Relaxed structures: P4/mbm Mo3B2(100) on C2/m MgV2O6(001)

4 cells of Mo3B2(100) on 5 of MgV2O6(001), with [011] along [1-30]; the film is strained by +3.4% and +2.6% in the plane and −1.6% along its normal. The learned potential PET-MAD placed the film on the substrate, for up to three pairs of terminations. DFT then relaxed up to 6 Å on each side of the interface, with the rest of the substrate held and the rest of the film rigid, and the same atoms of each slab alone.

The interface (32 B, 15 Mg, 48 Mo, 90 O and 30 V atoms), relaxed in r2SCAN+rVV10:
215
Lattice="5.2032 4.6212 0 -6.9376 9.2424 0 0 0 43.2" pbc="T T F"
O -3.468 5.671 6.693
O 0.001 5.671 6.693
O 3.47 5.671 6.693
O -5.202 10.292 6.693
O -1.733 10.292 6.693
V 0.003 1.285 7.34
V -1.731 5.907 7.34
V 1.738 5.907 7.34
V -3.466 10.528 7.34
V 0.003 10.528 7.34
O 0.004 2.837 7.818
O -5.199 7.458 7.818
O -1.73 7.458 7.818
O 1.739 7.458 7.818
O -3.464 12.079 7.818
O 0.003 0.369 8.74
O -1.731 4.99 8.74
O 1.738 4.99 8.74
O -3.466 9.611 8.74
O 0.003 9.611 8.74
Mg -0.003 3.938 9.502
Mg 3.466 3.938 9.502
Mg -5.207 8.56 9.502
Mg -1.738 8.56 9.502
Mg 1.731 8.56 9.502
O -1.733 2.803 10.207
O 1.736 2.803 10.207
O -3.468 7.424 10.207
O 0.001 7.424 10.207
O -1.733 12.045 10.207
O -3.467 4.976 11.244
O 0.001 4.976 11.244
O 3.47 4.976 11.244
O -5.202 9.597 11.244
O -1.733 9.597 11.244
V 1.736 1.974 11.651
V -3.467 6.595 11.651
V 0.002 6.595 11.651
V 3.47 6.595 11.651
V -1.733 11.216 11.651
O 0 2.224 12.196
O -1.734 6.846 12.196
O 1.734 6.846 12.196
O -3.469 11.467 12.196
O 0 11.467 12.196
O -1.734 3.664 12.944
O 1.734 3.664 12.944
O -3.469 8.285 12.944
O 0 8.285 12.944
O -1.734 12.906 12.944
V 0 3.927 13.478
V 3.469 3.927 13.478
V -5.203 8.548 13.478
V -1.734 8.548 13.478
V 1.734 8.548 13.478
O -3.469 5.557 13.874
O 0 5.557 13.874
O 3.469 5.557 13.874
O -5.203 10.178 13.874
O -1.734 10.178 13.874
O 0 3.097 14.935
O 3.469 3.097 14.935
O -5.203 7.718 14.935
O -1.734 7.718 14.935
O 1.734 7.718 14.935
Mg 1.734 1.963 15.609
Mg -3.469 6.584 15.609
Mg 0 6.584 15.609
Mg 3.469 6.584 15.609
Mg -1.734 11.205 15.609
O 0 0.829 16.283
O -1.734 5.45 16.283
O 1.734 5.45 16.283
O -3.469 10.071 16.283
O 0 10.071 16.283
O -1.734 2.989 17.344
O 1.734 2.989 17.344
O -3.469 7.611 17.344
O 0 7.611 17.344
O -1.734 12.232 17.344
V -1.734 4.62 17.74
V 1.734 4.62 17.74
V 5.203 4.62 17.74
V -3.469 9.241 17.74
V 0 9.241 17.74
O -3.469 4.883 18.274
O 0 4.883 18.274
O 3.469 4.883 18.274
O -5.203 9.504 18.274
O -1.734 9.504 18.274
O 0 1.701 19.022
O -1.734 6.322 19.022
O 1.734 6.322 19.022
O -3.469 10.943 19.022
O 0 10.943 19.022
V -0.007 6.653 19.509
V 1.737 1.88 19.594
V -3.466 6.61 19.567
V 3.467 6.578 19.559
V -1.733 11.189 19.579
O 1.808 3.512 19.921
O -1.769 3.599 19.88
O -0.028 8.27 19.904
O -3.455 8.209 20.032
O -1.689 12.797 20.023
O -3.505 5.777 21.019
O 3.391 5.787 21.008
O -0.066 5.86 20.979
O -5.104 10.284 21.057
O -1.699 10.388 21.063
Mg 1.601 4.715 21.433
Mg -1.796 4.614 21.583
Mg 0.014 9.29 21.713
O 0.001 3.484 21.936
Mg -6.5 8.896 21.885
Mg -3.32 9.256 21.882
O 1.57 8.073 22.182
O -1.578 8.159 22.472
O -4.794 8.038 22.834
O -2.925 12.786 22.815
O 1.719 5.43 23.232
V 0.009 2.549 23.335
O 0.28 0.921 23.411
O -1.828 5.56 23.353
V 1.723 7.043 23.503
O -3.202 10.343 23.728
O -1.734 2.821 23.837
V -1.532 7.115 23.795
O 0.148 10.053 23.87
O 1.653 2.94 24.04
V -3.497 12.071 24.202
V -4.8 7.117 24.301
O 0.17 7.244 24.489
O -2.967 7.721 24.758
O -1.141 12.425 25.114
Mo -3.038 9.774 25.593
Mo 1.038 1.956 25.731
Mo -1.889 3.098 25.749
Mo 0.18 9.003 25.657
B -2.097 11.906 26.098
B 1.863 3.965 26.531
B -1.285 5.133 26.538
B -4.392 6.334 26.569
Mo 0.889 6.446 26.736
Mo 3.905 5.208 26.804
Mo -2.156 7.488 26.79
Mo -5.182 8.627 26.769
Mo -0.117 3.384 27.605
Mo -3.262 4.554 27.597
Mo -1.132 10.238 27.611
Mo -4.124 11.416 27.619
B 2.845 6.957 27.941
B -0.187 8.088 27.926
B 0.693 1.163 27.98
B -3.223 9.231 27.972
Mo 2.052 4.746 28.618
Mo -0.982 5.879 28.63
Mo -4.045 7.026 28.647
Mo -1.91 12.774 28.56
B 1.223 2.449 29.325
B -1.833 3.63 29.325
B 0.313 9.384 29.324
B -2.715 10.545 29.315
Mo -0.918 1.436 29.666
Mo 1.239 7.203 29.669
Mo -1.81 8.319 29.703
Mo -4.858 9.472 29.675
Mo 3.196 3.14 30.526
Mo 0.158 4.33 30.536
Mo -2.876 5.463 30.541
Mo -0.718 11.234 30.522
B 2.285 5.368 30.91
B -0.753 6.522 30.915
B -3.788 7.678 30.924
B -1.625 13.443 30.88
Mo 0.954 1.834 31.591
Mo -2.081 2.989 31.591
Mo 0.087 8.766 31.591
Mo -2.948 9.921 31.591
B 1.791 4.068 32.255
B -1.244 5.224 32.255
B -4.279 6.379 32.255
B -2.111 12.155 32.255
Mo 3.942 5.17 32.587
Mo 0.907 6.325 32.587
Mo -2.128 7.481 32.587
Mo -5.163 8.636 32.587
Mo -0.208 3.364 33.49
Mo -3.243 4.519 33.49
Mo -1.075 10.296 33.49
Mo -4.111 11.451 33.49
B 0.702 1.172 33.949
B 2.87 6.948 33.949
B -0.165 8.104 33.949
B -3.2 9.259 33.949
Mo 2.029 4.701 34.495
Mo -1.006 5.856 34.495
Mo -4.041 7.012 34.495
Mo -1.873 12.788 34.495
B 1.19 2.471 35.242
B -1.845 3.627 35.242
B 0.323 9.403 35.242
B -2.712 10.559 35.242
Mo -0.941 1.412 35.61
Mo 1.227 7.189 35.61
Mo -1.808 8.344 35.61
Mo -4.843 9.499 35.61
Mo 3.224 3.26 36.296
Mo 0.189 4.415 36.296
Mo -2.847 5.571 36.296
Mo -0.679 11.347 36.296
B 2.252 5.3 36.611
B -0.784 6.455 36.611
B -3.819 7.61 36.611
B -1.651 13.387 36.611

The strained slab of P4/mbm Mo3B2(100) alone (32 B and 48 Mo atoms), relaxed in r2SCAN+rVV10:
80
Lattice="5.2032 4.6212 0 -6.9376 9.2424 0 0 0 24" pbc="T T F"
Mo 0.897 1.873 6.58
Mo -2.139 3.028 6.58
Mo 0.03 8.805 6.58
Mo -3.006 9.96 6.58
B 1.683 3.952 7.274
B -1.353 5.107 7.274
B -4.388 6.263 7.274
B -2.22 12.039 7.274
Mo 3.85 5.163 7.594
Mo 0.814 6.319 7.594
Mo -2.221 7.474 7.594
Mo -5.256 8.629 7.594
Mo -0.282 3.343 8.359
Mo -3.317 4.498 8.359
Mo -1.149 10.275 8.359
Mo -4.185 11.43 8.359
B 0.616 1.145 8.753
B 2.784 6.921 8.753
B -0.252 8.076 8.753
B -3.287 9.232 8.753
Mo 1.953 4.691 9.422
Mo -1.082 5.846 9.422
Mo -4.117 7.001 9.422
Mo -1.95 12.778 9.422
B 1.117 2.452 10.121
B -1.918 3.608 10.121
B 0.25 9.384 10.121
B -2.785 10.539 10.121
Mo -1.012 1.414 10.458
Mo 1.156 7.19 10.458
Mo -1.879 8.346 10.458
Mo -4.915 9.501 10.458
Mo 3.111 3.145 11.328
Mo 0.075 4.3 11.328
Mo -2.96 5.456 11.328
Mo -0.792 11.232 11.328
B 2.205 5.361 11.712
B -0.83 6.516 11.712
B -3.866 7.671 11.712
B -1.698 13.448 11.712
Mo 0.878 1.824 12.389
Mo -2.157 2.979 12.389
Mo 0.011 8.755 12.389
Mo -3.024 9.911 12.389
B 1.715 4.058 13.053
B -1.32 5.213 13.053
B -4.355 6.369 13.053
B -2.187 12.145 13.053
Mo 3.866 5.16 13.386
Mo 0.831 6.315 13.386
Mo -2.205 7.471 13.386
Mo -5.24 8.626 13.386
Mo -0.284 3.353 14.288
Mo -3.32 4.509 14.288
Mo -1.152 10.285 14.288
Mo -4.187 11.441 14.288
B 0.626 1.162 14.747
B 2.794 6.938 14.747
B -0.241 8.093 14.747
B -3.276 9.249 14.747
Mo 1.953 4.691 15.293
Mo -1.082 5.846 15.293
Mo -4.117 7.001 15.293
Mo -1.949 12.778 15.293
B 1.114 2.461 16.04
B -1.921 3.616 16.04
B 0.247 9.393 16.04
B -2.789 10.548 16.04
Mo -1.017 1.402 16.408
Mo 1.151 7.179 16.408
Mo -1.884 8.334 16.408
Mo -4.919 9.489 16.408
Mo 3.148 3.25 17.094
Mo 0.112 4.405 17.094
Mo -2.923 5.56 17.094
Mo -0.755 11.337 17.094
B 2.175 5.289 17.41
B -0.86 6.445 17.41
B -3.895 7.6 17.41
B -1.727 13.376 17.41

The interface (32 B, 15 Mg, 48 Mo, 90 O and 30 V atoms), relaxed in r2SCAN+rVV10:
215
Lattice="5.2032 4.6212 0 -6.9376 9.2424 0 0 0 43.2" pbc="T T F"
O -3.468 5.671 6.685
O 0.001 5.671 6.685
O 3.47 5.671 6.685
O -5.202 10.292 6.685
O -1.733 10.292 6.685
V 0.003 1.285 7.332
V -1.731 5.907 7.332
V 1.738 5.907 7.332
V -3.466 10.528 7.332
V 0.003 10.528 7.332
O 0.004 2.837 7.81
O -5.199 7.458 7.81
O -1.73 7.458 7.81
O 1.739 7.458 7.81
O -3.464 12.079 7.81
O 0.003 0.369 8.732
O -1.731 4.99 8.732
O 1.738 4.99 8.732
O -3.466 9.611 8.732
O 0.003 9.611 8.732
Mg -0.003 3.938 9.495
Mg 3.466 3.938 9.495
Mg -5.207 8.56 9.495
Mg -1.738 8.56 9.495
Mg 1.731 8.56 9.495
O -1.733 2.803 10.199
O 1.736 2.803 10.199
O -3.468 7.424 10.199
O 0.001 7.424 10.199
O -1.733 12.045 10.199
O -3.467 4.976 11.236
O 0.001 4.976 11.236
O 3.47 4.976 11.236
O -5.202 9.597 11.236
O -1.733 9.597 11.236
V 1.736 1.974 11.643
V -3.467 6.595 11.643
V 0.002 6.595 11.643
V 3.47 6.595 11.643
V -1.733 11.216 11.643
O 0 2.224 12.188
O -1.734 6.846 12.188
O 1.734 6.846 12.188
O -3.469 11.467 12.188
O 0 11.467 12.188
O -1.734 3.664 12.937
O 1.734 3.664 12.937
O -3.469 8.285 12.937
O 0 8.285 12.937
O -1.734 12.906 12.937
V 0 3.927 13.47
V 3.469 3.927 13.47
V -5.203 8.548 13.47
V -1.734 8.548 13.47
V 1.734 8.548 13.47
O -3.469 5.557 13.867
O 0 5.557 13.867
O 3.469 5.557 13.867
O -5.203 10.178 13.867
O -1.734 10.178 13.867
O 0 3.097 14.928
O 3.469 3.097 14.928
O -5.203 7.718 14.928
O -1.734 7.718 14.928
O 1.734 7.718 14.928
Mg 1.734 1.963 15.601
Mg -3.469 6.584 15.601
Mg 0 6.584 15.601
Mg 3.469 6.584 15.601
Mg -1.734 11.205 15.601
O 0 0.829 16.275
O -1.734 5.45 16.275
O 1.734 5.45 16.275
O -3.469 10.071 16.275
O 0 10.071 16.275
O -1.734 2.989 17.336
O 1.734 2.989 17.336
O -3.469 7.611 17.336
O 0 7.611 17.336
O -1.734 12.232 17.336
V -1.734 4.62 17.732
V 1.734 4.62 17.732
V 5.203 4.62 17.732
V -3.469 9.241 17.732
V 0 9.241 17.732
O -3.469 4.883 18.266
O 0 4.883 18.266
O 3.469 4.883 18.266
O -5.203 9.504 18.266
O -1.734 9.504 18.266
O 0 1.701 19.014
O -1.734 6.322 19.014
O 1.734 6.322 19.014
O -3.469 10.943 19.014
O 0 10.943 19.014
V 1.721 1.959 19.532
V 3.478 6.622 19.529
V -3.468 6.569 19.558
V 0.005 6.601 19.572
V -1.74 11.157 19.584
O -1.751 3.618 19.947
O 1.716 3.606 19.851
O -3.437 8.196 19.946
O -0.016 8.203 20.023
O -1.696 12.774 19.954
O -0.025 5.771 21.033
O 3.509 5.781 20.958
O -1.676 10.31 21.048
O -5.307 10.433 20.986
O -3.444 5.803 21.053
Mg 1.714 4.573 21.539
Mg -6.924 9.251 21.643
Mg -1.745 4.67 21.728
Mg -3.232 8.991 21.763
Mg 0.029 9.292 21.856
O 3.485 3.439 22.089
O -0.109 3.468 22.266
O -5.093 8.129 22.386
O 1.7 8.172 22.352
O -1.599 8.217 22.865
O 2.066 5.575 23.196
O -3.737 10.174 23.237
O -0.054 0.96 23.449
V -3.603 11.77 23.484
V -0.057 2.589 23.7
V 1.927 7.13 23.651
O -1.617 5.53 23.815
O 0.378 10.342 23.788
V -5.26 7.391 23.889
O -1.867 11.863 24.044
O 1.672 3.091 24.055
V -1.261 7.165 24.2
O -1.727 3.046 24.34
O 0.457 7.061 24.665
O -3.908 7.809 25.153
Mo -1.535 4.632 25.782
Mo 1.691 3.572 25.947
Mo 0.72 10.477 25.961
Mo -2.172 11.765 26.007
B -1.316 9.606 26.336
B -0.381 2.673 26.379
B 1.709 8.497 26.404
B -4.261 10.782 26.383
Mo -2.227 7.45 26.579
Mo 3.966 5.109 26.739
Mo 0.785 6.3 26.665
Mo -5.091 8.611 26.687
B 0.028 4.045 27.437
B 3.108 2.846 27.544
B -2.952 5.199 27.474
B -0.791 10.868 27.556
Mo 0.959 1.649 27.921
Mo 3.079 7.421 27.895
Mo 0.026 8.576 27.908
Mo -2.932 9.824 27.956
Mo -1.022 5.796 28.639
Mo 2.013 4.656 28.696
Mo -4.048 6.943 28.711
Mo -1.87 12.738 28.732
B 4.166 5.673 29.088
B 1.114 6.812 29.067
B -1.917 7.972 29.066
B -4.952 9.134 29.076
Mo -3.232 4.453 29.747
Mo -0.202 3.333 29.756
Mo -1.026 10.238 29.785
Mo -4.098 11.415 29.788
B 3.662 4.4 30.399
B 0.619 5.545 30.393
B -2.411 6.692 30.386
B -5.44 7.861 30.403
Mo 0.618 0.881 30.836
Mo 2.782 6.632 30.827
Mo -0.251 7.774 30.821
Mo -3.286 8.935 30.824
Mo 1.696 3.738 31.682
Mo -1.339 4.893 31.682
Mo -4.374 6.048 31.682
Mo -2.206 11.825 31.682
B -0.437 2.676 32.041
B 1.731 8.453 32.041
B -1.304 9.608 32.041
B -4.339 10.763 32.041
Mo 3.92 5.041 32.671
Mo 0.885 6.196 32.671
Mo -2.151 7.352 32.671
Mo -5.186 8.507 32.671
B 3.076 2.796 33.38
B 0.041 3.951 33.38
B -2.994 5.106 33.38
B -0.826 10.883 33.38
Mo 0.96 1.775 33.758
Mo -2.076 2.931 33.758
Mo 0.092 8.707 33.758
Mo -2.943 9.863 33.758
Mo 2.012 4.585 34.604
Mo -1.023 5.741 34.604
Mo -4.058 6.896 34.604
Mo -1.89 12.672 34.604
B 4.18 5.733 34.907
B 1.145 6.888 34.907
B -1.89 8.043 34.907
B -4.926 9.199 34.907
Mo -0.187 3.33 35.708
Mo -3.222 4.486 35.708
Mo -1.054 10.262 35.708
Mo -4.09 11.418 35.708
B 3.728 4.537 36.148
B 0.693 5.692 36.148
B -2.342 6.848 36.148
B -5.377 8.003 36.148
Mo 0.578 0.758 36.449
Mo 2.746 6.535 36.449
Mo -0.289 7.69 36.449
Mo -3.324 8.845 36.449

The strained slab of P4/mbm Mo3B2(100) alone (32 B and 48 Mo atoms), relaxed in r2SCAN+rVV10:
80
Lattice="5.2032 4.6212 0 -6.9376 9.2424 0 0 0 24" pbc="T T F"
Mo 1.689 3.693 6.814
Mo -1.347 4.849 6.814
Mo -4.382 6.004 6.814
Mo -2.214 11.781 6.814
B -0.371 2.796 7.114
B 1.797 8.572 7.114
B -1.238 9.728 7.114
B -4.273 10.883 7.114
Mo 3.971 5.132 7.497
Mo 0.936 6.287 7.497
Mo -2.099 7.442 7.497
Mo -5.135 8.598 7.497
B 3.128 2.869 8.333
B 0.093 4.024 8.333
B -2.942 5.179 8.333
B -0.774 10.956 8.333
Mo 0.942 1.673 8.675
Mo -2.094 2.828 8.675
Mo 0.074 8.605 8.675
Mo -2.961 9.76 8.675
Mo 2.071 4.676 9.471
Mo -0.965 5.831 9.471
Mo -4 6.987 9.471
Mo -1.832 12.763 9.471
B 4.193 5.698 9.864
B 1.158 6.854 9.864
B -1.877 8.009 9.864
B -4.913 9.164 9.864
Mo -0.167 3.329 10.543
Mo -3.202 4.484 10.543
Mo -1.034 10.261 10.543
Mo -4.069 11.416 10.543
B 3.697 4.407 11.182
B 0.662 5.562 11.182
B -2.373 6.717 11.182
B -5.409 7.872 11.182
Mo 0.651 0.885 11.602
Mo 2.819 6.662 11.602
Mo -0.216 7.817 11.602
Mo -3.252 8.972 11.602
Mo 1.727 3.758 12.457
Mo -1.308 4.914 12.457
Mo -4.343 6.069 12.457
Mo -2.175 11.845 12.457
B -0.405 2.697 12.816
B 1.763 8.473 12.816
B -1.273 9.628 12.816
B -4.308 10.784 12.816
Mo 3.951 5.061 13.446
Mo 0.916 6.217 13.446
Mo -2.119 7.372 13.446
Mo -5.155 8.527 13.446
B 3.107 2.816 14.155
B 0.072 3.971 14.155
B -2.963 5.127 14.155
B -0.795 10.903 14.155
Mo 0.991 1.796 14.533
Mo -2.045 2.951 14.533
Mo 0.123 8.728 14.533
Mo -2.912 9.883 14.533
Mo 2.043 4.606 15.379
Mo -0.992 5.761 15.379
Mo -4.027 6.917 15.379
Mo -1.859 12.693 15.379
B 4.211 5.753 15.682
B 1.176 6.909 15.682
B -1.859 8.064 15.682
B -4.894 9.219 15.682
Mo -0.156 3.351 16.483
Mo -3.191 4.506 16.483
Mo -1.023 10.283 16.483
Mo -4.059 11.438 16.483
B 3.759 4.558 16.923
B 0.724 5.713 16.923
B -2.311 6.868 16.923
B -5.346 8.024 16.923
Mo 0.61 0.779 17.224
Mo 2.777 6.555 17.224
Mo -0.258 7.71 17.224
Mo -3.293 8.866 17.224

The interface (32 B, 15 Mg, 48 Mo, 90 O and 30 V atoms), relaxed in r2SCAN+rVV10:
215
Lattice="5.2032 4.6212 0 -6.9376 9.2424 0 0 0 43.2" pbc="T T F"
O -3.468 5.671 6.63
O 0.001 5.671 6.63
O 3.47 5.671 6.63
O -5.202 10.292 6.63
O -1.733 10.292 6.63
V 0.003 1.285 7.278
V -1.731 5.907 7.278
V 1.738 5.907 7.278
V -3.466 10.528 7.278
V 0.003 10.528 7.278
O 0.004 2.837 7.755
O -5.199 7.458 7.755
O -1.73 7.458 7.755
O 1.739 7.458 7.755
O -3.464 12.079 7.755
O 0.003 0.369 8.678
O -1.731 4.99 8.678
O 1.738 4.99 8.678
O -3.466 9.611 8.678
O 0.003 9.611 8.678
Mg -0.003 3.938 9.44
Mg 3.466 3.938 9.44
Mg -5.207 8.56 9.44
Mg -1.738 8.56 9.44
Mg 1.731 8.56 9.44
O -1.733 2.803 10.145
O 1.736 2.803 10.145
O -3.468 7.424 10.145
O 0.001 7.424 10.145
O -1.733 12.045 10.145
O -3.467 4.976 11.182
O 0.001 4.976 11.182
O 3.47 4.976 11.182
O -5.202 9.597 11.182
O -1.733 9.597 11.182
V 1.736 1.974 11.588
V -3.467 6.595 11.588
V 0.002 6.595 11.588
V 3.47 6.595 11.588
V -1.733 11.216 11.588
O 0 2.224 12.134
O -1.734 6.846 12.134
O 1.734 6.846 12.134
O -3.469 11.467 12.134
O 0 11.467 12.134
O -1.734 3.664 12.882
O 1.734 3.664 12.882
O -3.469 8.285 12.882
O 0 8.285 12.882
O -1.734 12.906 12.882
V 0 3.927 13.416
V 3.469 3.927 13.416
V -5.203 8.548 13.416
V -1.734 8.548 13.416
V 1.734 8.548 13.416
O -3.469 5.557 13.812
O 0 5.557 13.812
O 3.469 5.557 13.812
O -5.203 10.178 13.812
O -1.734 10.178 13.812
O 0 3.097 14.873
O 3.469 3.097 14.873
O -5.203 7.718 14.873
O -1.734 7.718 14.873
O 1.734 7.718 14.873
Mg 1.734 1.963 15.547
Mg -3.469 6.584 15.547
Mg 0 6.584 15.547
Mg 3.469 6.584 15.547
Mg -1.734 11.205 15.547
O 0 0.829 16.22
O -1.734 5.45 16.22
O 1.734 5.45 16.22
O -3.469 10.071 16.22
O 0 10.071 16.22
O -1.734 2.989 17.282
O 1.734 2.989 17.282
O -3.469 7.611 17.282
O 0 7.611 17.282
O -1.734 12.232 17.282
V -1.734 4.62 17.678
V 1.734 4.62 17.678
V 5.203 4.62 17.678
V -3.469 9.241 17.678
V 0 9.241 17.678
O -3.469 4.883 18.211
O 0 4.883 18.211
O 3.469 4.883 18.211
O -5.203 9.504 18.211
O -1.734 9.504 18.211
O 0 1.701 18.96
O -1.734 6.322 18.96
O 1.734 6.322 18.96
O -3.469 10.943 18.96
O 0 10.943 18.96
V 1.745 1.981 19.497
V -3.477 6.577 19.515
V 0 6.585 19.471
V 3.478 6.59 19.489
V -1.741 11.204 19.491
O 0.007 8.215 19.839
O -1.703 3.589 19.896
O 1.723 3.599 19.913
O -3.468 8.196 19.898
O -1.756 12.829 19.889
O -5.196 10.389 20.939
O -1.788 10.361 20.918
O -3.43 5.762 20.978
O 0.012 5.817 20.974
O 3.456 5.767 20.954
Mg 0.003 0.02 21.587
Mg -1.646 4.678 21.596
Mg -0.028 9.081 21.604
Mg 1.757 4.686 21.664
Mg -3.469 9.216 21.655
O -5.256 8.11 22.256
O 1.926 8.165 22.325
O 3.327 3.501 22.372
O -1.778 8.122 22.398
O 0.103 3.722 22.49
O -0.006 1.19 23.229
O -0.399 10.119 23.205
O -3.622 10.255 23.413
O 2.064 5.548 23.642
V -0.196 11.687 23.567
V 2.166 7.257 23.736
V 0.056 2.705 23.838
V -3.608 11.855 23.783
V -1.966 7.32 23.901
O -1.116 5.855 24.017
O -3.671 6.824 24.08
O -1.858 12.125 24.247
O -1.546 3.283 24.526
O 1.674 2.961 24.735
O 0.793 7.826 24.795
Mo 2.208 4.858 25.793
B 1.235 6.946 25.804
B -1.778 8.111 25.826
B 4.332 5.672 25.877
B -4.781 9.241 25.872
Mo -1.668 12.926 26.039
Mo -0.965 5.85 26.116
Mo -3.874 7.186 26.087
Mo 1.186 1.863 26.743
Mo -1.777 3.017 26.736
Mo 0.215 8.889 26.876
Mo -2.797 9.958 26.909
B 3.291 2.924 27.195
B 0.238 4.115 27.177
B -2.833 5.234 27.189
B -0.672 11.031 27.189
Mo 1.039 6.292 27.846
Mo 4.054 5.158 27.934
Mo -1.948 7.456 27.915
Mo -5.054 8.647 27.974
B -0.265 2.772 28.456
B 1.899 8.538 28.466
B -1.137 9.739 28.522
B -4.185 10.893 28.506
Mo 1.846 3.853 28.876
Mo -4.2 6.151 28.922
Mo -2.054 11.94 28.942
Mo -1.178 4.963 28.958
Mo 0.778 1.017 29.811
Mo 2.927 6.74 29.816
Mo -0.068 7.899 29.815
Mo -3.116 9.083 29.819
B 0.805 5.663 30.148
B 3.828 4.511 30.162
B -2.228 6.815 30.167
B -5.269 7.966 30.168
Mo -0.036 3.414 30.833
Mo -3.071 4.569 30.833
Mo -0.903 10.346 30.833
Mo -3.939 11.501 30.833
B -0.877 1.169 31.505
B 1.291 6.946 31.505
B -1.744 8.101 31.505
B -4.779 9.256 31.505
Mo 2.193 4.731 31.851
Mo -0.843 5.887 31.851
Mo -3.878 7.042 31.851
Mo -1.71 12.818 31.851
Mo 1.114 1.859 32.763
Mo -1.921 3.014 32.763
Mo 0.247 8.79 32.763
Mo -2.788 9.946 32.763
B 3.24 2.894 33.091
B 0.204 4.049 33.091
B -2.831 5.205 33.091
B -0.663 10.981 33.091
Mo 4.081 5.143 33.783
Mo 1.046 6.298 33.783
Mo -1.99 7.453 33.783
Mo -5.025 8.608 33.783
B -0.298 2.714 34.488
B 1.87 8.49 34.488
B -1.165 9.646 34.488
B -4.201 10.801 34.488
Mo 1.832 3.772 34.845
Mo -1.203 4.927 34.845
Mo -4.238 6.082 34.845
Mo -2.07 11.859 34.845
Mo 0.759 0.899 35.602
Mo 2.927 6.676 35.602
Mo -0.108 7.831 35.602
Mo -3.144 8.987 35.602
B 3.807 4.405 35.963
B 0.772 5.56 35.963
B -2.263 6.715 35.963
B -5.298 7.87 35.963
Mo 0.01 3.546 36.625
Mo -3.025 4.701 36.625
Mo -0.857 10.478 36.625
Mo -3.893 11.633 36.625

The strained slab of P4/mbm Mo3B2(100) alone (32 B and 48 Mo atoms), relaxed in r2SCAN+rVV10:
80
Lattice="5.2032 4.6212 0 -6.9376 9.2424 0 0 0 24" pbc="T T F"
B -0.857 1.498 6.582
B 1.311 7.274 6.582
B -1.724 8.43 6.582
B -4.76 9.585 6.582
Mo 2.258 5.212 6.938
Mo -0.777 6.367 6.938
Mo -3.812 7.522 6.938
Mo -1.644 13.299 6.938
Mo 1.152 2.198 7.583
Mo -1.883 3.353 7.583
Mo 0.285 9.13 7.583
Mo -2.751 10.285 7.583
B 3.265 3.249 7.904
B 0.229 4.404 7.904
B -2.806 5.559 7.904
B -0.638 11.336 7.904
Mo 4.122 5.492 8.704
Mo 1.087 6.647 8.704
Mo -1.948 7.803 8.704
Mo -4.984 8.958 8.704
B -0.247 3.138 9.249
B 1.921 8.915 9.25
B -1.114 10.07 9.25
B -4.149 11.225 9.249
Mo 1.869 4.164 9.723
Mo -1.167 5.319 9.723
Mo -4.202 6.474 9.723
Mo -2.034 12.251 9.723
Mo 0.833 1.346 10.6
Mo 3.001 7.122 10.601
Mo -0.034 8.277 10.601
Mo -3.069 9.433 10.601
B 3.87 4.847 10.935
B 0.835 6.003 10.935
B -2.2 7.158 10.935
B -5.236 8.313 10.935
Mo -0.008 3.761 11.614
Mo -3.043 4.917 11.614
Mo -0.875 10.693 11.614
Mo -3.91 11.848 11.614
B -0.849 1.516 12.285
B 1.32 7.293 12.285
B -1.716 8.448 12.285
B -4.751 9.604 12.285
Mo 2.221 5.079 12.631
Mo -0.814 6.234 12.631
Mo -3.849 7.389 12.631
Mo -1.681 13.166 12.631
Mo 1.143 2.206 13.543
Mo -1.893 3.361 13.543
Mo 0.276 9.138 13.543
Mo -2.76 10.293 13.543
B 3.268 3.241 13.871
B 0.233 4.397 13.871
B -2.802 5.552 13.871
B -0.634 11.328 13.871
Mo 4.109 5.49 14.563
Mo 1.074 6.645 14.563
Mo -1.961 7.8 14.563
Mo -4.996 8.956 14.563
B -0.27 3.061 15.268
B 1.898 8.838 15.268
B -1.137 9.993 15.268
B -4.172 11.148 15.268
Mo 1.861 4.119 15.625
Mo -1.174 5.274 15.625
Mo -4.209 6.43 15.625
Mo -2.041 12.206 15.625
Mo 0.787 1.247 16.382
Mo 2.955 7.023 16.382
Mo -0.08 8.179 16.382
Mo -3.115 9.334 16.382
B 3.836 4.752 16.743
B 0.801 5.907 16.743
B -2.234 7.062 16.743
B -5.269 8.218 16.743
Mo 3.074 2.738 17.405
Mo 0.038 3.893 17.405
Mo -2.997 5.048 17.405
Mo -0.829 10.825 17.405
